Relaxed structures from a DFT study of interstitial H in amorphous InGaZnO4 of low density (5.53 g/cm³)

They can include metastable forms and reference structures, such as a clean host or a free molecule. Learned potentials proposed many of the starting structures, and made any amorphous part.

A periodic cell (Ga24HIn24O96Zn24, charge -1), relaxed in r2SCAN:
169
Lattice="13.19 0 0 0 13.19 0 0 0 13.19" pbc="T T T"
O 5.939 11.077 0.031
In 8.025 4.756 0.123
Zn 8.372 7.655 0.154
O 5.655 0.909 0.325
O 11.37 11.739 0.341
In 11.408 4.732 0.352
Zn 12.962 7.747 0.354
O 0.322 0.733 0.522
Ga 3.109 7.166 0.488
O 4.398 3.732 0.64
O 9.68 8.928 0.642
Ga 5.693 9.367 0.602
Zn 9.471 12.609 0.699
O 9.944 1.278 0.812
O 7.447 3.023 1.237
O 4.56 8.021 1.204
Zn 11.799 1.233 1.474
O 7.656 6.394 1.53
O 0.725 11.205 1.617
Zn 1.417 4.416 1.725
O 9.794 4.69 1.705
O 2.359 6.211 1.837
O 3.353 12.658 1.763
O 12.764 4.737 1.989
Ga 12.118 11.333 1.984
Zn 1.468 13.044 1.969
O 8.805 11.569 2.129
In 6.496 1.308 2.166
O 13.16 7.847 2.239
O 6.726 9.154 2.229
In 9.219 2.72 2.442
Ga 4.222 3.798 2.456
In 5.965 7.076 2.635
In 9.085 9.582 2.556
O 11.274 2.455 3.007
O 11.632 12.835 2.988
O 2.53 3.591 3.062
O 5.214 5.198 3.111
Ga 1.429 7.145 3.129
O 11.215 10.206 3.144
O 6.104 12.674 3.15
Ga 4.304 12.375 3.296
O 8.208 1.19 3.385
O 5.366 2.607 3.382
In 9.149 5.943 3.355
Ga 11.996 4.096 3.514
O 9.82 7.885 3.469
Zn 11.742 8.325 3.471
O 0.918 0.823 3.576
Ga 6.088 9.914 3.83
In 8.109 12.411 3.871
O 4.444 10.686 3.973
Zn 12.278 1.101 4.142
O 8.385 3.989 4.117
Ga 6.546 4.414 4.217
O 2.277 8.394 4.192
O 7.171 6.321 4.334
O 10.986 5.346 4.364
O 3.689 0.408 4.501
O 7.743 10.361 4.469
O 1.017 5.964 4.559
O 5.411 8.335 4.584
Zn 11.185 11.633 4.577
Zn 1.716 4.131 4.72
O 13.066 3.387 4.912
Ga 1.993 0.891 5.003
Zn 3.636 9.304 5.166
O 12.564 8.142 5.281
In 4.795 1.988 5.364
Zn 12.272 6.193 5.515
O 9.428 12.108 5.53
Zn 1.305 7.688 5.691
O 2.563 2.571 5.832
O 5.842 3.721 5.772
Ga 6.481 7.34 5.757
O 11.595 1.202 5.946
O 12.141 11.131 6.113
Zn 8.957 3.811 6.181
O 1.699 12.954 6.406
Ga 12.247 2.865 6.49
O 7.881 8.271 6.518
In 8.383 10.372 6.581
In 9.872 0.509 6.884
O 8.088 5.396 6.89
O 5.362 6.568 6.949
In 11.765 9.162 6.88
O 4.966 0.662 6.96
O 8.536 2.087 6.953
O 3.507 10.057 6.996
O 10.868 3.95 7.065
O 10.72 6.956 7.078
Zn 6.229 4.85 7.317
O 13.144 5.713 7.336
O 6.643 11.156 7.283
Ga 8.879 6.966 7.407
In 3.482 12.353 7.385
O 1.865 7.779 7.465
Ga 2.022 2.824 7.641
In 0.084 12.116 7.583
O 9.973 9.703 7.798
O 0.235 2.504 7.859
Ga 11.439 5.477 7.975
O 2.417 4.542 8.08
Ga 2.025 9.513 8.196
O 0.073 9.835 8.191
Zn 5.319 10.169 8.322
Zn 6.586 12.717 8.315
H 10.781 2.751 8.371
Ga 1.503 6.167 8.366
Zn 5.016 1.897 8.541
O 8.952 12.754 8.498
O 1.942 11.473 8.64
O 3.015 1.676 8.734
Zn 4.923 7.226 8.709
O 10.724 1.871 8.803
O 5.433 3.81 8.807
In 8.37 1.984 9.098
O 4.577 11.806 9.139
O 8.92 7.339 9.207
O 6.514 1.078 9.324
In 12.675 1.01 9.361
Zn 3.79 4.696 9.483
O 3.232 6.584 9.48
O 5.729 8.786 9.465
Ga 9.926 8.971 9.535
O 8.296 4.025 9.557
O 11.225 5.318 9.783
O 6.093 6.159 9.936
O 11.596 8.213 10.013
O 0.771 6.513 10.141
O 2.025 9.153 10.104
Ga 6.623 4.453 10.166
In 12.983 9.856 10.32
O 11.005 10.749 10.373
In 9.783 12.523 10.4
In 2.9 11.52 10.515
Ga 2.764 1.726 10.576
Zn 9.42 5.272 10.566
In 7.25 7.775 10.565
Ga 12.198 6.6 10.679
O 0.917 1.813 10.85
Ga 2.279 7.391 10.902
O 8.712 9.404 10.858
O 8.833 1.152 10.953
O 3.551 3.37 10.957
O 11.537 0.479 11.137
O 3.362 0.241 11.434
O 0.763 11.491 11.364
O 6.556 4.031 11.924
O 8.412 6.378 11.872
In 10.255 2.07 12.042
Zn 7.498 10.532 12.115
O 9.793 4.103 12.215
O 3.231 6.085 12.185
O 8.989 11.715 12.218
Zn 12.697 12.638 12.317
In 10.523 10.089 12.37
Ga 3.237 4.262 12.521
O 12.139 6.358 12.499
O 6.815 8.645 12.536
O 12.607 9.351 12.476
O 3.291 10.808 12.459
Ga 0.543 2.256 12.608
O 1.841 8.166 12.742
Zn 5.857 2.635 12.882
O 12.042 2.828 12.941
O 1.618 3.627 13.147
In 1.37 10.269 13.062
In 4.391 12.521 13.118

A periodic cell (Ga24HIn24O96Zn24, charge -1), relaxed in HSE06:
169
Lattice="13.19 0 0 0 13.19 0 0 0 13.19" pbc="T T T"
In 8.022 4.725 0.089
Zn 8.394 7.604 0.132
O 5.689 0.88 0.299
In 11.396 4.706 0.343
Zn 12.964 7.693 0.343
O 11.431 11.745 0.406
O 0.355 0.755 0.54
Ga 3.136 7.16 0.465
O 4.396 3.701 0.641
O 9.722 8.872 0.595
Ga 5.757 9.332 0.561
Zn 9.499 12.631 0.693
O 9.959 1.297 0.756
O 7.431 3.022 1.234
O 4.613 7.987 1.161
Zn 11.798 1.294 1.416
O 7.668 6.355 1.51
O 0.774 11.202 1.61
Zn 1.423 4.438 1.71
O 9.794 4.667 1.694
O 3.391 12.687 1.732
O 2.355 6.237 1.814
O 12.76 4.712 1.964
Ga 12.184 11.345 2.039
Zn 1.506 13.062 1.962
In 6.488 1.306 2.147
O 8.829 11.532 2.102
O 13.125 7.81 2.226
O 6.762 9.12 2.197
In 9.217 2.699 2.398
Ga 4.229 3.761 2.457
In 9.113 9.557 2.492
In 5.981 7.03 2.601
O 11.268 2.46 2.986
O 11.67 12.821 3.044
O 2.533 3.63 3.056
O 5.264 5.141 3.089
Ga 1.4 7.13 3.109
O 11.236 10.193 3.137
O 6.102 12.681 3.133
O 8.222 1.154 3.33
In 9.15 5.925 3.321
Ga 4.309 12.372 3.272
O 5.289 2.507 3.365
O 9.793 7.878 3.429
Ga 11.989 4.102 3.495
Zn 11.728 8.306 3.475
O 0.952 0.83 3.575
Ga 6.074 9.858 3.777
In 8.087 12.374 3.804
O 4.446 10.657 3.868
Zn 12.308 1.144 4.118
O 8.394 3.981 4.102
Ga 6.577 4.421 4.239
O 2.214 8.393 4.155
O 10.998 5.387 4.3
O 7.171 6.316 4.322
O 0.995 5.965 4.546
O 5.382 8.3 4.526
O 7.683 10.359 4.466
O 3.676 0.315 4.553
Zn 11.211 11.612 4.579
Zn 1.693 4.121 4.708
O 13.042 3.384 4.901
Ga 1.987 0.865 5.023
Zn 3.561 9.353 5.066
O 12.533 8.164 5.298
In 4.765 1.95 5.353
Zn 12.249 6.205 5.508
O 9.384 12.062 5.47
O 5.845 3.667 5.748
Ga 6.437 7.326 5.727
Zn 1.288 7.683 5.68
O 2.571 2.549 5.825
O 11.611 1.217 5.938
Zn 8.985 3.841 6.211
O 12.106 11.19 6.171
Ga 12.218 2.89 6.5
O 7.808 8.253 6.538
In 8.368 10.308 6.519
O 1.646 12.993 6.451
In 9.851 0.484 6.687
O 3.25 10.121 6.835
O 8.05 5.4 6.895
O 5.312 6.554 6.905
In 11.753 9.205 6.88
O 4.916 0.611 6.959
O 8.653 2.1 6.987
O 10.864 4.008 6.981
O 10.667 6.967 7.059
Zn 6.189 4.842 7.295
O 13.109 5.74 7.329
In 3.421 12.239 7.318
Ga 8.841 6.966 7.425
O 6.772 11.162 7.424
O 1.824 7.776 7.463
Ga 1.995 2.812 7.627
In 0.04 12.193 7.64
O 0.213 2.51 7.845
O 9.948 9.701 7.759
Ga 11.399 5.502 7.935
O 2.369 4.537 8.054
Ga 1.956 9.526 8.159
O 0.021 9.858 8.217
Zn 6.35 12.807 8.209
Ga 1.468 6.166 8.358
Zn 4.995 1.923 8.537
Zn 5.63 10.226 8.635
O 9.399 13.08 8.566
O 3.011 1.719 8.741
Zn 4.871 7.18 8.675
O 1.905 11.493 8.666
O 5.39 3.82 8.791
In 8.482 1.911 9.123
O 4.561 11.786 9.079
O 6.557 1.131 9.233
O 8.923 7.337 9.22
In 12.624 1.09 9.448
Zn 3.728 4.655 9.469
O 3.193 6.548 9.476
Ga 9.859 9.028 9.538
H 11.226 3.411 9.605
O 8.286 3.951 9.565
O 5.539 8.709 9.594
O 11.022 2.474 9.743
O 11.207 5.3 9.746
O 6.145 6.127 9.827
O 11.531 8.193 10.045
Ga 6.615 4.415 10.134
O 0.739 6.512 10.135
O 1.976 9.134 10.074
In 12.963 9.801 10.329
O 10.93 10.626 10.423
Zn 9.387 5.24 10.545
In 7.208 7.754 10.531
O 8.354 9.596 10.462
In 2.87 11.522 10.502
In 9.823 12.472 10.482
Ga 2.77 1.711 10.576
Ga 12.165 6.584 10.666
O 0.939 1.778 10.888
Ga 2.261 7.389 10.879
O 8.816 1.067 11.01
O 3.547 3.352 10.967
O 11.558 0.341 11.203
O 3.4 0.219 11.396
O 0.754 11.433 11.372
O 8.395 6.361 11.836
In 10.322 2.086 11.905
O 6.531 4.037 11.904
Zn 7.5 10.518 12
O 9.792 4.098 12.217
O 3.243 6.073 12.175
O 9.058 11.61 12.272
O 3.287 10.824 12.428
Zn 12.777 12.626 12.372
Ga 3.256 4.259 12.521
O 12.127 6.321 12.483
O 6.884 8.61 12.517
O 12.648 9.323 12.495
In 10.646 10.12 12.483
Ga 0.566 2.272 12.623
O 1.872 8.161 12.723
Zn 5.863 2.623 12.872
O 12.058 2.817 12.94
O 1.634 3.642 13.142
In 1.399 10.246 13.059
O 5.943 11.032 13.139
In 4.423 12.502 13.09
